Relaxed structures: R3m NiS(10-11) on R-3 ZnPtF6(11-20)

3 cells of NiS(10-11) on 2 of ZnPtF6(11-20), with [1-10-1] along [1-10-1]; the film is strained by −3.1% and −3.6% in the plane and +3.4% along its normal. The learned potential PET-MAD placed the film on the substrate, for up to three pairs of terminations. DFT then relaxed up to 6 Å on each side of the interface, with the rest of the substrate held and the rest of the film rigid, and the same atoms of each slab alone.

The interface (96 F, 36 Ni, 16 Pt, 36 S and 16 Zn atoms), relaxed in r2SCAN+rVV10:
200
Lattice="5.3852 0 0 1.9095 14.415 0 0 0 46.08" pbc="T T F"
F 2.684 6.712 6.716
F 3.638 13.92 6.716
F 5.253 6.691 7.424
F 6.207 13.898 7.424
F 2.889 1.881 7.605
F 3.843 9.088 7.605
Pt 2.69 0.015 8.254
Pt 3.645 7.222 8.254
Zn 3.262 3.474 8.614
Zn 4.217 10.681 8.614
F 3.426 5.367 8.89
F 4.381 12.575 8.89
F 5.075 3.049 9.144
F 6.03 10.257 9.144
F 1.016 0.587 9.16
F 1.971 7.794 9.16
F 3.683 0.585 9.887
F 4.638 7.793 9.887
F 0.815 5.337 10.024
F 1.77 12.544 10.024
F 2.207 2.986 10.148
F 3.162 10.193 10.148
Zn 5.381 0.02 10.761
Pt 0.499 3.603 10.849
Zn 6.336 7.227 10.761
Pt 1.454 10.811 10.849
F 4.166 4.184 11.542
F 5.121 11.391 11.542
F 5.58 1.85 11.627
F 6.535 9.058 11.627
F 2.666 6.625 11.661
F 3.621 13.833 11.661
F 5.321 6.637 12.412
F 6.275 13.845 12.412
F 2.926 1.773 12.463
F 1.39 4.18 12.463
F 3.881 8.98 12.463
F 2.345 11.388 12.463
Pt 2.693 0 13.243
Zn 3.17 3.604 13.243
Pt 3.647 7.207 13.243
Zn 4.125 10.811 13.243
F 1.006 0.577 14.041
F 3.402 5.439 14.035
F 1.961 7.784 14.041
F 4.357 12.647 14.035
F 4.894 3.013 14.096
F 5.849 10.22 14.096
F 3.661 0.591 14.832
F 4.616 7.799 14.832
F 2.164 3.027 14.888
F 0.723 5.372 14.894
F 3.119 10.235 14.888
F 1.677 12.579 14.894
Zn 0 0 15.685
Pt 0.477 3.604 15.685
Zn 0.955 7.207 15.685
Pt 1.432 10.811 15.685
F 5.617 1.836 16.477
F 4.176 4.18 16.483
F 2.679 6.616 16.539
F 6.572 9.043 16.477
F 5.131 11.388 16.483
F 3.633 13.824 16.539
F 2.938 1.768 17.336
F 1.446 4.195 17.274
F 5.334 6.631 17.33
F 3.893 8.976 17.336
F 2.401 11.403 17.274
F 6.288 13.838 17.33
Pt 2.693 0 18.128
Zn 3.17 3.604 18.128
Pt 3.647 7.207 18.128
Zn 4.125 10.811 18.128
F 1.006 0.577 18.925
F 3.402 5.439 18.919
F 1.961 7.784 18.925
F 4.357 12.647 18.919
F 4.894 3.013 18.981
F 5.849 10.22 18.981
F 3.661 0.591 19.717
F 4.616 7.799 19.717
F 2.164 3.027 19.773
F 0.723 5.372 19.779
F 3.119 10.235 19.773
F 1.677 12.579 19.779
Zn 0 0 20.57
Pt 0.477 3.604 20.57
Zn 0.955 7.207 20.57
Pt 1.432 10.811 20.57
F 6.579 9.05 21.348
F 5.622 1.842 21.361
F 2.696 6.639 21.36
F 5.145 11.4 21.369
F 4.208 4.128 21.458
F 3.592 13.896 21.565
F 1.48 4.14 22.137
F 5.284 6.663 22.135
F 2.399 11.401 22.148
F 3.904 8.966 22.161
F 6.249 13.877 22.253
F 2.954 1.741 22.438
Pt 3.619 7.22 22.955
Zn 4.13 10.795 22.983
Zn 3.177 3.579 23.133
Pt 4.601 14.378 23.18
F 3.289 5.476 23.74
F 1.939 7.795 23.718
F 5.774 10.109 23.856
F 4.321 12.59 23.894
F 5.968 5.514 24.122
F 1.053 0.486 24.158
F 4.764 2.967 24.279
F 3.103 10.138 24.546
F 4.514 7.759 24.62
F 2.046 3.193 24.748
F 3.676 0.427 24.84
F 6.966 12.463 24.75
Zn 6.28 7.118 25.266
Pt 5.827 4.118 25.444
Pt 1.44 10.643 25.439
Zn 1.898 14.193 25.627
F 4.329 5.094 26.117
F 1.453 8.774 26.111
F 1.429 5.544 26.434
F 5.215 11.233 26.416
F 5.688 2.637 26.754
F 2.526 11.191 26.959
S 2.076 14.256 27.865
S 3.023 3.537 28.016
Ni 4.5 1.812 28.204
Ni 4.087 10.854 28.194
S 5.154 8.995 28.284
Ni 2.263 5.205 29.14
Ni 3.752 13.715 29.231
Ni 1.709 12.561 29.335
S 5.616 5.702 29.576
S 2.687 7.267 29.65
S 5.049 12.094 29.643
S 3.185 0.855 29.657
Ni 4.313 4.048 29.738
Ni 1.337 8.935 29.817
S 2.595 10.646 29.782
Ni 4.752 7.648 29.894
S 5.654 2.453 29.984
Ni 2.312 2.75 29.989
S 2.312 13.814 31.142
S 2.771 4.379 31.302
S 5.199 9.173 31.327
Ni 4.578 1.256 31.443
Ni 1.571 6.227 31.397
Ni 4.053 11.042 31.43
Ni 2.444 2.569 32.538
Ni 4.484 3.786 32.521
Ni 4.879 7.379 32.529
Ni 1.52 8.635 32.545
Ni 1.956 12.156 32.524
Ni 3.964 13.39 32.523
S 3.267 0.632 33.072
S 0.401 2.166 33.087
S 5.705 5.463 33.074
S 2.838 7.019 33.065
S 2.774 10.269 33.095
S 5.304 11.816 33.076
S 3.133 3.714 34.308
S 5.565 8.519 34.308
S 2.611 13.324 34.308
Ni 4.961 0.745 34.634
Ni 2.007 5.55 34.634
Ni 4.439 10.355 34.634
Ni 2.903 1.792 35.53
Ni 4.955 3.054 35.527
Ni 5.335 6.596 35.53
Ni 2.001 7.859 35.527
Ni 2.381 11.401 35.53
Ni 4.433 12.664 35.527
S 0.882 1.448 36.265
S 0.79 4.702 36.266
S 3.313 6.253 36.265
S 3.222 9.507 36.266
S 5.745 11.058 36.265
S 5.654 14.312 36.266
S 3.627 2.915 37.407
S 6.059 7.72 37.407
S 3.105 12.525 37.407
Ni 2.506 4.741 37.819
Ni 4.938 9.546 37.819
Ni 1.984 14.351 37.819
Ni 3.256 0.937 38.284
Ni 5.561 2.353 38.286
Ni 5.688 5.742 38.284
Ni 2.607 7.158 38.286
Ni 2.734 10.547 38.284
Ni 5.039 11.963 38.286
S 1.386 0.951 39.317
S 1.006 4.028 39.315
S 3.818 5.756 39.317
S 3.438 8.833 39.315
S 6.249 10.561 39.317
S 5.869 13.638 39.315

The slab of R-3 ZnPtF6(11-20) alone (96 F, 16 Pt and 16 Zn atoms), relaxed in r2SCAN+rVV10:
128
Lattice="5.3852 0 0 1.9095 14.415 0 0 0 33.6" pbc="T T F"
F 2.684 6.712 6.61
F 3.638 13.92 6.61
F 5.253 6.691 7.319
F 6.207 13.898 7.319
F 2.889 1.881 7.499
F 3.843 9.088 7.499
Pt 2.69 0.015 8.148
Pt 3.645 7.222 8.148
Zn 3.262 3.474 8.508
Zn 4.217 10.681 8.508
F 3.426 5.367 8.784
F 4.381 12.575 8.784
F 5.075 3.049 9.038
F 6.03 10.257 9.038
F 1.016 0.587 9.054
F 1.971 7.794 9.054
F 3.683 0.585 9.781
F 4.638 7.793 9.781
F 0.815 5.337 9.918
F 1.77 12.544 9.918
F 2.207 2.986 10.042
F 3.162 10.193 10.042
Zn 5.381 0.02 10.656
Pt 0.499 3.603 10.743
Zn 6.336 7.227 10.656
Pt 1.454 10.811 10.743
F 4.166 4.184 11.436
F 5.121 11.391 11.436
F 5.58 1.85 11.521
F 6.535 9.058 11.521
F 2.666 6.625 11.555
F 3.621 13.833 11.555
F 5.321 6.637 12.306
F 6.275 13.845 12.306
F 2.926 1.773 12.357
F 1.39 4.18 12.357
F 3.881 8.98 12.357
F 2.345 11.388 12.357
Pt 2.693 0 13.137
Zn 3.17 3.604 13.137
Pt 3.647 7.207 13.137
Zn 4.125 10.811 13.137
F 1.006 0.577 13.935
F 3.402 5.439 13.929
F 1.961 7.784 13.935
F 4.357 12.647 13.929
F 4.894 3.013 13.991
F 5.849 10.22 13.991
F 3.661 0.591 14.726
F 4.616 7.799 14.726
F 2.164 3.027 14.782
F 0.723 5.372 14.788
F 3.119 10.235 14.782
F 1.677 12.579 14.788
Zn 0 0 15.58
Pt 0.477 3.604 15.58
Zn 0.955 7.207 15.58
Pt 1.432 10.811 15.58
F 5.617 1.836 16.371
F 4.176 4.18 16.377
F 2.679 6.616 16.433
F 6.572 9.043 16.371
F 5.131 11.388 16.377
F 3.633 13.824 16.433
F 2.938 1.768 17.231
F 1.446 4.195 17.169
F 5.334 6.631 17.224
F 3.893 8.976 17.231
F 2.401 11.403 17.169
F 6.288 13.838 17.224
Pt 2.693 0 18.022
Zn 3.17 3.604 18.022
Pt 3.647 7.207 18.022
Zn 4.125 10.811 18.022
F 1.006 0.577 18.819
F 3.402 5.439 18.814
F 1.961 7.784 18.819
F 4.357 12.647 18.814
F 4.894 3.013 18.875
F 5.849 10.22 18.875
F 3.661 0.591 19.611
F 4.616 7.799 19.611
F 2.164 3.027 19.667
F 0.723 5.372 19.673
F 3.119 10.235 19.667
F 1.677 12.579 19.673
Zn 0 0 20.464
Pt 0.477 3.604 20.464
Zn 0.955 7.207 20.464
Pt 1.432 10.811 20.464
F 5.627 1.834 21.238
F 6.581 9.042 21.238
F 4.191 4.162 21.288
F 2.719 6.631 21.251
F 5.146 11.369 21.288
F 3.674 13.838 21.251
F 1.468 4.184 22.034
F 2.422 11.392 22.034
F 2.957 1.752 22.083
F 5.331 6.633 22.139
F 3.913 8.959 22.083
F 6.286 13.84 22.139
Pt 3.623 7.205 22.856
Pt 4.577 14.412 22.856
Zn 3.183 3.572 22.968
Zn 4.137 10.78 22.968
F 0.969 0.593 23.581
F 1.924 7.801 23.581
F 3.333 5.469 23.67
F 4.288 12.677 23.67
F 4.887 3.023 23.798
F 5.842 10.23 23.797
F 3.493 0.555 24.541
F 4.447 7.762 24.541
F 2.171 3.014 24.551
F 3.125 10.222 24.551
F 0.733 5.465 24.817
F 1.688 12.673 24.817
Zn 5.288 0.139 25.125
Zn 6.243 7.347 25.125
Pt 0.489 3.608 25.437
Pt 1.443 10.816 25.437
F 0.272 1.747 26.093
F 1.226 8.954 26.093
F 4.257 4.155 26.249
F 5.212 11.363 26.25
F 1.438 4.13 26.981
F 2.393 11.337 26.981

The strained slab of R3m NiS(10-11) alone (36 Ni and 36 S atoms), relaxed in r2SCAN+rVV10:
72
Lattice="5.3852 0 0 1.9095 14.415 0 0 0 25.6" pbc="T T F"
S 3.126 3.621 7.107
S 5.44 8.791 7.142
S 2.031 14.314 7.377
Ni 4.365 1.723 7.668
Ni 2.227 5.252 8.282
Ni 4.542 10.158 8.429
S 4.973 12.221 8.726
S 5.602 5.768 8.789
S 2.669 7.288 8.812
Ni 7.016 12.678 8.785
Ni 4.285 4.15 8.941
Ni 4.724 7.714 8.911
Ni 1.319 8.964 8.925
S 2.507 10.709 8.857
Ni 3.6 13.838 8.903
Ni 2.251 2.888 9.052
S 3.042 0.958 9.17
S 5.605 2.541 9.203
S 2.732 4.455 10.484
S 5.147 9.233 10.451
S 2.129 13.958 10.501
Ni 1.555 6.306 10.587
Ni 3.973 11.144 10.578
Ni 4.518 1.431 10.777
Ni 2.403 2.668 11.716
Ni 4.439 3.898 11.705
Ni 4.825 7.469 11.684
Ni 1.467 8.704 11.693
Ni 1.874 12.228 11.746
Ni 3.876 13.498 11.707
S 5.659 5.571 12.26
S 2.793 7.108 12.258
S 2.727 10.335 12.259
S 5.22 11.899 12.259
S 3.17 0.748 12.376
S 0.374 2.332 12.37
S 3.095 3.789 13.495
S 5.526 8.594 13.495
S 2.572 13.399 13.495
Ni 4.922 0.819 13.82
Ni 1.968 5.624 13.82
Ni 4.4 10.429 13.82
Ni 2.864 1.866 14.717
Ni 4.916 3.128 14.714
Ni 5.296 6.671 14.717
Ni 1.962 7.933 14.714
Ni 2.342 11.476 14.717
Ni 4.394 12.738 14.714
S 0.843 1.522 15.452
S 0.751 4.776 15.453
S 3.274 6.327 15.452
S 3.183 9.581 15.453
S 5.706 11.133 15.452
S 5.615 14.386 15.453
S 3.588 2.99 16.593
S 6.02 7.794 16.593
S 3.066 12.6 16.593
Ni 0.036 0.01 17.005
Ni 2.467 4.815 17.005
Ni 4.899 9.62 17.005
Ni 3.217 1.011 17.471
Ni 5.522 2.427 17.472
Ni 5.649 5.816 17.471
Ni 2.568 7.232 17.472
Ni 2.695 10.621 17.471
Ni 5 12.037 17.472
S 1.347 1.026 18.503
S 0.967 4.102 18.502
S 3.779 5.83 18.503
S 3.399 8.908 18.502
S 6.21 10.636 18.503
S 5.83 13.713 18.502
